Relaxed structures from a DFT study of the reaction SiH3CH3(g) → SiH3* + CH3* (dissociative adsorption; SiH3 goes to the Si rest atom and CH3 to the Si adatom) at an adatom and the nearest rest atom (bare Si and bare Si) on clean Si(111)-2×2 with adatoms

They can include metastable forms, forms that only their symmetry keeps from distorting, and reference structures, such as a clean host or a free molecule. Many lattices were held, and may come from another functional. Learned potentials proposed many of the starting structures, and made any amorphous part.

A slab (1 C, 18 H and 100 Si atoms), relaxed in r2SCAN+rVV10 with the first 36 atoms held:
119
Lattice="13.3149 0 0 6.6575 11.5311 0 0 0 30" pbc="T T F"
H 0 0 6
H 6.657 0 6
H 3.329 1.922 6
H 9.986 1.922 6
H 6.658 3.844 6
H 13.315 3.844 6
H 3.329 5.766 6
H 9.986 5.766 6
H 6.657 7.687 6
H 13.315 7.687 6
H 9.986 9.609 6
H 16.644 9.609 6
Si 0 0 7.49
Si 6.657 0 7.49
Si 3.329 1.922 7.49
Si 9.986 1.922 7.49
Si 6.658 3.844 7.49
Si 13.315 3.844 7.49
Si 3.329 5.766 7.49
Si 9.986 5.766 7.49
Si 6.657 7.687 7.49
Si 13.315 7.687 7.49
Si 9.986 9.609 7.49
Si 16.644 9.609 7.49
Si 2.219 0 8.275
Si 8.877 0 8.275
Si 5.548 1.922 8.275
Si 12.205 1.922 8.275
Si 2.219 3.844 8.275
Si 8.877 3.844 8.275
Si 5.548 5.766 8.275
Si 12.205 5.766 8.275
Si 8.877 7.687 8.275
Si 15.534 7.687 8.275
Si 5.548 9.609 8.275
Si 12.205 9.609 8.275
Si 2.215 0.007 10.636
Si 5.548 1.924 10.587
Si 12.213 1.922 10.636
Si 2.215 3.839 10.635
Si 8.873 3.852 10.635
Si 5.555 5.767 10.635
Si 12.206 5.766 10.587
Si 8.873 7.682 10.636
Si 15.53 7.695 10.635
Si 5.548 9.609 10.588
Si 12.213 9.611 10.635
Si 15.53 11.526 10.636
Si 4.45 0.022 11.391
Si 7.743 1.924 11.392
Si 4.449 3.825 11.391
Si 11.108 3.865 11.392
Si 14.401 5.767 11.392
Si 4.45 7.709 11.392
Si 11.108 7.668 11.391
Si 7.743 9.61 11.393
Si 17.765 11.511 11.392
Si 1.11 1.923 11.457
Si 7.767 5.767 11.456
Si 14.425 9.611 11.457
Si 4.475 0.069 13.743
Si 7.691 1.925 13.743
Si 4.475 3.782 13.742
Si 11.134 3.913 13.744
Si 14.349 5.768 13.743
Si 11.134 7.624 13.743
Si 17.791 7.756 13.743
Si 7.69 9.611 13.745
Si 17.79 11.468 13.744
Si 1.11 1.924 13.831
Si 7.766 5.769 13.83
Si 14.425 9.612 13.831
Si 9.986 1.925 14.17
Si 16.644 5.769 14.17
Si 9.986 9.611 14.17
Si 3.321 1.925 14.649
Si 13.32 3.839 14.649
Si 6.66 3.853 14.649
Si 9.979 5.769 14.649
Si 13.319 7.696 14.649
Si 13.318 11.528 14.649
Si 13.318 0.009 14.651
Si 6.66 7.683 14.65
Si 16.636 9.612 14.65
Si 9.988 1.927 16.443
Si 16.644 5.771 16.442
Si 9.988 9.616 16.442
Si 6.583 3.722 17.049
Si 10.13 5.77 17.047
Si 13.243 7.565 17.05
Si 6.585 7.814 17.049
Si 6.586 0.128 17.05
Si 3.477 1.927 17.051
Si 13.245 3.97 17.05
Si 16.791 9.613 17.052
Si 6.585 11.407 17.052
Si 8.932 0.097 17.564
Si 12.097 1.924 17.566
Si 8.928 3.754 17.561
Si 2.276 3.943 17.565
Si 5.441 5.768 17.566
Si 15.589 7.596 17.564
Si 8.93 7.784 17.562
Si 12.097 9.612 17.564
Si 8.933 11.441 17.564
Si 5.55 1.925 18.167
Si 12.205 5.767 18.158
Si 5.55 9.609 18.167
Si 9.983 1.928 18.846
Si 3.332 5.771 18.844
Si 9.985 9.61 18.843
H 7.617 5.958 19.624
H 10.299 5.174 20.783
H 7.474 3.914 20.87
Si 7.83 5.354 20.972
C 9.599 5.597 21.51
H 9.827 6.663 21.602
H 6.886 6.013 21.91
H 9.784 5.128 22.48

A slab (1 C, 18 H and 100 Si atoms), relaxed in r2SCAN+rVV10 with the first 36 atoms held:
119
Lattice="13.3149 0 0 6.6575 11.5311 0 0 0 30" pbc="T T F"
H 0 0 6
H 6.657 0 6
H 3.329 1.922 6
H 9.986 1.922 6
H 6.658 3.844 6
H 13.315 3.844 6
H 3.329 5.766 6
H 9.986 5.766 6
H 6.657 7.687 6
H 13.315 7.687 6
H 9.986 9.609 6
H 16.644 9.609 6
Si 0 0 7.49
Si 6.657 0 7.49
Si 3.329 1.922 7.49
Si 9.986 1.922 7.49
Si 6.658 3.844 7.49
Si 13.315 3.844 7.49
Si 3.329 5.766 7.49
Si 9.986 5.766 7.49
Si 6.657 7.687 7.49
Si 13.315 7.687 7.49
Si 9.986 9.609 7.49
Si 16.644 9.609 7.49
Si 2.219 0 8.275
Si 8.877 0 8.275
Si 5.548 1.922 8.275
Si 12.205 1.922 8.275
Si 2.219 3.844 8.275
Si 8.877 3.844 8.275
Si 5.548 5.766 8.275
Si 12.205 5.766 8.275
Si 8.877 7.687 8.275
Si 15.534 7.687 8.275
Si 5.548 9.609 8.275
Si 12.205 9.609 8.275
Si 2.213 0.005 10.638
Si 5.544 1.923 10.583
Si 12.208 1.922 10.635
Si 15.529 3.839 10.638
Si 8.877 3.85 10.635
Si 5.556 5.769 10.637
Si 12.21 5.77 10.585
Si 8.875 7.683 10.639
Si 15.532 7.692 10.639
Si 5.55 9.604 10.585
Si 12.213 9.608 10.637
Si 15.534 11.525 10.635
Si 4.45 0.019 11.39
Si 7.735 1.922 11.378
Si 4.451 3.826 11.389
Si 11.116 3.875 11.388
Si 14.401 5.766 11.401
Si 4.45 7.708 11.4
Si 11.109 7.667 11.399
Si 7.743 9.608 11.4
Si 17.772 11.5 11.388
Si 14.42 1.922 11.452
Si 7.77 5.766 11.454
Si 14.427 9.609 11.455
Si 4.482 0.057 13.744
Si 7.713 1.922 13.717
Si 4.483 3.789 13.743
Si 11.131 3.907 13.73
Si 17.79 11.47 13.73
Si 14.405 1.922 13.825
Si 7.778 5.776 13.828
Si 14.346 5.757 13.759
Si 11.133 7.616 13.756
Si 17.787 7.761 13.757
Si 7.688 9.616 13.757
Si 14.435 9.6 13.829
Si 9.995 1.923 14.159
Si 16.643 5.769 14.179
Si 9.986 9.605 14.18
Si 3.312 1.923 14.602
Si 6.678 3.851 14.623
Si 13.335 11.525 14.626
Si 13.31 0.009 14.668
Si 13.308 3.833 14.669
Si 9.983 5.758 14.667
Si 6.66 7.681 14.657
Si 13.32 7.693 14.657
Si 16.639 9.621 14.668
Si 9.987 1.924 16.393
Si 16.631 5.779 16.457
Si 9.972 9.603 16.457
Si 6.69 0.023 17.022
Si 3.342 1.925 16.991
Si 6.688 3.822 17.017
Si 13.199 3.936 17.076
Si 10.118 5.736 17.073
Si 13.242 7.553 17.065
Si 6.585 7.823 17.064
Si 16.777 9.641 17.074
Si 19.855 11.441 17.075
Si 9.012 0.178 17.647
Si 11.99 1.923 17.645
Si 9.009 3.669 17.647
Si 15.548 3.963 17.582
Si 5.429 5.781 17.582
Si 15.591 7.611 17.573
Si 8.932 7.765 17.572
Si 12.086 9.593 17.583
Si 8.89 11.416 17.582
Si 5.547 1.924 17.76
Si 12.198 5.761 18.168
Si 18.857 9.615 18.168
Si 16.638 5.769 18.866
Si 9.979 9.606 18.866
Si 9.988 1.924 19.074
Si 5.479 1.952 20.104
H 4.067 1.949 20.57
H 6.146 3.174 20.627
H 6.164 0.756 20.665
C 9.966 1.921 20.948
H 10.476 1.032 21.328
H 8.937 1.918 21.319
H 10.473 2.81 21.332

A slab (1 C, 18 H and 100 Si atoms), relaxed in r2SCAN+rVV10 with the first 36 atoms held:
119
Lattice="13.3149 0 0 6.6575 11.5311 0 0 0 30" pbc="T T F"
H 0 0 6
H 6.657 0 6
H 3.329 1.922 6
H 9.986 1.922 6
H 6.658 3.844 6
H 13.315 3.844 6
H 3.329 5.766 6
H 9.986 5.766 6
H 6.657 7.687 6
H 13.315 7.687 6
H 9.986 9.609 6
H 16.644 9.609 6
Si 0 0 7.49
Si 6.657 0 7.49
Si 3.329 1.922 7.49
Si 9.986 1.922 7.49
Si 6.658 3.844 7.49
Si 13.315 3.844 7.49
Si 3.329 5.766 7.49
Si 9.986 5.766 7.49
Si 6.657 7.687 7.49
Si 13.315 7.687 7.49
Si 9.986 9.609 7.49
Si 16.644 9.609 7.49
Si 2.219 0 8.275
Si 8.877 0 8.275
Si 5.548 1.922 8.275
Si 12.205 1.922 8.275
Si 2.219 3.844 8.275
Si 8.877 3.844 8.275
Si 5.548 5.766 8.275
Si 12.205 5.766 8.275
Si 8.877 7.687 8.275
Si 15.534 7.687 8.275
Si 5.548 9.609 8.275
Si 12.205 9.609 8.275
Si 2.215 0.006 10.635
Si 5.547 1.922 10.587
Si 12.212 1.921 10.635
Si 2.215 3.837 10.635
Si 8.873 3.85 10.635
Si 5.556 5.766 10.635
Si 12.206 5.765 10.587
Si 8.874 7.681 10.635
Si 15.53 7.694 10.635
Si 5.547 9.608 10.587
Si 12.213 9.61 10.636
Si 15.53 11.525 10.635
Si 4.45 0.021 11.391
Si 7.743 1.922 11.392
Si 4.45 3.824 11.391
Si 11.108 3.864 11.392
Si 14.401 5.766 11.392
Si 4.45 7.707 11.392
Si 11.109 7.667 11.391
Si 7.743 9.608 11.391
Si 17.764 11.509 11.391
Si 1.109 1.922 11.456
Si 7.768 5.766 11.457
Si 14.425 9.609 11.457
Si 4.476 0.066 13.743
Si 7.692 1.923 13.744
Si 4.477 3.778 13.742
Si 11.133 3.909 13.743
Si 14.349 5.766 13.743
Si 11.135 7.621 13.743
Si 4.475 7.752 13.744
Si 7.691 9.608 13.742
Si 17.79 11.464 13.742
Si 14.423 1.922 13.83
Si 7.768 5.767 13.831
Si 14.424 9.609 13.831
Si 9.987 1.921 14.169
Si 3.328 5.764 14.168
Si 9.986 9.609 14.169
Si 0.002 0.005 14.647
Si 3.321 1.922 14.646
Si 13.318 3.838 14.648
Si 6.662 3.851 14.648
Si 6.66 7.681 14.65
Si 16.636 9.609 14.65
Si 13.319 11.525 14.65
Si 9.98 5.766 14.651
Si 13.319 7.694 14.65
Si 9.982 1.927 16.442
Si 16.642 5.769 16.442
Si 9.986 9.612 16.441
Si 3.474 1.924 17.045
Si 6.585 3.722 17.048
Si 13.241 3.969 17.048
Si 19.898 11.407 17.043
Si 6.587 0.124 17.05
Si 10.132 5.769 17.052
Si 13.24 7.562 17.052
Si 6.584 7.816 17.052
Si 16.79 9.612 17.051
Si 8.933 0.096 17.564
Si 12.098 1.922 17.56
Si 8.931 3.752 17.564
Si 2.272 3.937 17.561
Si 5.438 5.767 17.562
Si 15.587 7.595 17.563
Si 8.93 7.784 17.563
Si 12.095 9.61 17.564
Si 8.928 11.442 17.558
Si 5.55 1.924 18.155
Si 12.207 5.764 18.166
Si 18.864 9.614 18.166
Si 9.993 1.923 18.845
Si 16.641 5.763 18.843
Si 9.981 9.614 18.842
H 14.326 1.902 19.481
H 3.568 1.049 20.903
H 3.509 2.806 20.949
Si 1.223 1.85 20.956
C 3.045 1.9 21.347
H 0.592 0.6 21.449
H 13.825 3.014 21.54
H 3.213 1.877 22.427

A slab (1 C, 18 H and 100 Si atoms), relaxed in r2SCAN+rVV10 with the first 36 atoms held:
119
Lattice="13.3149 0 0 6.6575 11.5311 0 0 0 30" pbc="T T F"
H 0 0 6
H 6.657 0 6
H 3.329 1.922 6
H 9.986 1.922 6
H 6.658 3.844 6
H 13.315 3.844 6
H 3.329 5.766 6
H 9.986 5.766 6
H 6.657 7.687 6
H 13.315 7.687 6
H 9.986 9.609 6
H 16.644 9.609 6
Si 0 0 7.49
Si 6.657 0 7.49
Si 3.329 1.922 7.49
Si 9.986 1.922 7.49
Si 6.658 3.844 7.49
Si 13.315 3.844 7.49
Si 3.329 5.766 7.49
Si 9.986 5.766 7.49
Si 6.657 7.687 7.49
Si 13.315 7.687 7.49
Si 9.986 9.609 7.49
Si 16.644 9.609 7.49
Si 2.219 0 8.275
Si 8.877 0 8.275
Si 5.548 1.922 8.275
Si 12.205 1.922 8.275
Si 2.219 3.844 8.275
Si 8.877 3.844 8.275
Si 5.548 5.766 8.275
Si 12.205 5.766 8.275
Si 8.877 7.687 8.275
Si 15.534 7.687 8.275
Si 5.548 9.609 8.275
Si 12.205 9.609 8.275
Si 2.215 0.005 10.635
Si 5.547 1.923 10.587
Si 12.213 1.921 10.636
Si 2.215 3.837 10.635
Si 8.873 3.851 10.635
Si 5.556 5.766 10.635
Si 12.206 5.766 10.588
Si 8.874 7.681 10.635
Si 15.531 7.693 10.635
Si 5.548 9.608 10.588
Si 12.213 9.61 10.636
Si 15.53 11.525 10.636
Si 4.45 0.02 11.391
Si 7.742 1.923 11.39
Si 4.45 3.824 11.391
Si 11.108 3.864 11.391
Si 14.402 5.765 11.392
Si 4.45 7.707 11.393
Si 11.109 7.667 11.392
Si 7.743 9.608 11.392
Si 17.765 11.509 11.391
Si 1.11 1.921 11.456
Si 7.768 5.766 11.457
Si 14.425 9.608 11.457
Si 4.476 0.065 13.743
Si 7.69 1.923 13.741
Si 4.477 3.78 13.742
Si 11.134 3.909 13.743
Si 14.35 5.767 13.744
Si 11.135 7.622 13.745
Si 4.476 7.752 13.745
Si 7.691 9.609 13.745
Si 17.791 11.464 13.743
Si 1.112 1.921 13.829
Si 7.769 5.768 13.83
Si 14.426 9.609 13.83
Si 9.985 1.921 14.165
Si 3.329 5.764 14.173
Si 9.987 9.609 14.172
Si 0.004 0.007 14.649
Si 3.324 1.922 14.647
Si 13.32 3.837 14.646
Si 6.662 3.853 14.645
Si 13.319 11.524 14.647
Si 9.981 5.765 14.651
Si 6.661 7.681 14.652
Si 13.319 7.694 14.651
Si 16.637 9.608 14.651
Si 9.976 1.926 16.436
Si 16.638 5.767 16.446
Si 9.98 9.614 16.445
Si 6.585 0.123 17.047
Si 3.473 1.924 17.045
Si 6.583 3.722 17.045
Si 13.242 3.968 17.047
Si 19.898 11.41 17.049
Si 10.13 5.768 17.052
Si 13.241 7.562 17.053
Si 6.584 7.814 17.055
Si 16.788 9.611 17.053
Si 12.088 1.923 17.549
Si 8.93 0.095 17.563
Si 8.927 3.752 17.563
Si 2.273 3.934 17.567
Si 5.436 5.766 17.565
Si 15.587 7.593 17.568
Si 8.93 7.785 17.569
Si 12.094 9.61 17.565
Si 8.929 11.444 17.567
Si 5.551 1.923 18.153
Si 12.206 5.762 18.163
Si 18.862 9.613 18.165
Si 9.986 1.924 18.84
Si 3.327 5.761 18.849
Si 9.985 9.616 18.849
H 3.008 1.851 20.017
H 13.465 2.86 20.322
H 13.406 1.09 20.43
C 13.727 2 20.947
Si 2.247 1.963 21.288
H 13.154 2.078 21.874
H 2.687 3.204 21.974
H 2.604 0.799 22.138

A slab (1 C, 18 H and 100 Si atoms), relaxed in r2SCAN+rVV10 with the first 36 atoms held:
119
Lattice="13.3149 0 0 6.6575 11.5311 0 0 0 30" pbc="T T F"
H 0 0 6
H 6.657 0 6
H 3.329 1.922 6
H 9.986 1.922 6
H 6.658 3.844 6
H 13.315 3.844 6
H 3.329 5.766 6
H 9.986 5.766 6
H 6.657 7.687 6
H 13.315 7.687 6
H 9.986 9.609 6
H 16.644 9.609 6
Si 0 0 7.49
Si 6.657 0 7.49
Si 3.329 1.922 7.49
Si 9.986 1.922 7.49
Si 6.658 3.844 7.49
Si 13.315 3.844 7.49
Si 3.329 5.766 7.49
Si 9.986 5.766 7.49
Si 6.657 7.687 7.49
Si 13.315 7.687 7.49
Si 9.986 9.609 7.49
Si 16.644 9.609 7.49
Si 2.219 0 8.275
Si 8.877 0 8.275
Si 5.548 1.922 8.275
Si 12.205 1.922 8.275
Si 2.219 3.844 8.275
Si 8.877 3.844 8.275
Si 5.548 5.766 8.275
Si 12.205 5.766 8.275
Si 8.877 7.687 8.275
Si 15.534 7.687 8.275
Si 5.548 9.609 8.275
Si 12.205 9.609 8.275
Si 2.215 0.006 10.636
Si 5.547 1.921 10.587
Si 12.212 1.92 10.636
Si 2.215 3.836 10.635
Si 8.874 3.849 10.635
Si 5.555 5.764 10.635
Si 12.206 5.765 10.587
Si 8.874 7.681 10.635
Si 15.53 7.693 10.636
Si 5.548 9.607 10.587
Si 12.213 9.609 10.636
Si 15.53 11.524 10.635
Si 4.449 0.02 11.392
Si 7.743 1.921 11.39
Si 4.449 3.822 11.391
Si 11.108 3.863 11.392
Si 14.4 5.765 11.392
Si 4.45 7.706 11.392
Si 11.108 7.666 11.392
Si 7.743 9.608 11.393
Si 17.765 11.508 11.392
Si 1.109 1.921 11.458
Si 7.767 5.765 11.455
Si 14.424 9.608 11.457
Si 4.474 0.065 13.745
Si 7.691 1.92 13.742
Si 4.473 3.777 13.741
Si 11.134 3.908 13.744
Si 14.348 5.765 13.743
Si 11.134 7.621 13.744
Si 4.474 7.75 13.743
Si 7.691 9.608 13.745
Si 17.791 11.462 13.743
Si 1.108 1.921 13.832
Si 7.767 5.766 13.828
Si 14.424 9.608 13.832
Si 9.987 1.919 14.168
Si 16.641 5.764 14.169
Si 9.986 9.608 14.173
Si 6.66 3.849 14.64
Si 9.978 5.764 14.649
Si 6.66 7.679 14.648
Si 16.635 9.607 14.649
Si 0.003 0.005 14.652
Si 3.32 1.921 14.651
Si 13.318 3.837 14.651
Si 13.319 7.693 14.651
Si 13.317 11.524 14.65
Si 9.985 1.922 16.44
Si 16.637 5.766 16.44
Si 9.98 9.611 16.446
Si 6.583 3.72 17.036
Si 10.129 5.769 17.05
Si 6.582 7.811 17.049
Si 6.584 0.125 17.052
Si 3.473 1.925 17.053
Si 13.242 3.969 17.054
Si 13.241 7.562 17.053
Si 16.788 9.609 17.051
Si 19.897 11.408 17.054
Si 8.93 0.094 17.564
Si 12.093 1.924 17.567
Si 8.929 3.751 17.551
Si 2.274 3.94 17.568
Si 5.433 5.764 17.557
Si 15.588 7.592 17.563
Si 8.927 7.781 17.567
Si 12.094 9.609 17.565
Si 8.929 11.439 17.567
Si 5.551 1.927 18.162
Si 12.203 5.766 18.164
Si 5.547 9.607 18.163
Si 9.977 1.926 18.843
Si 3.336 5.762 18.845
Si 9.985 9.61 18.848
H 7.293 4.202 20.02
H 6.912 5.869 20.499
C 7.126 4.864 20.875
H 4.455 4.175 21.14
H 8.056 4.91 21.45
Si 5.722 4.211 21.919
H 6.013 2.835 22.389
H 5.505 5.078 23.105
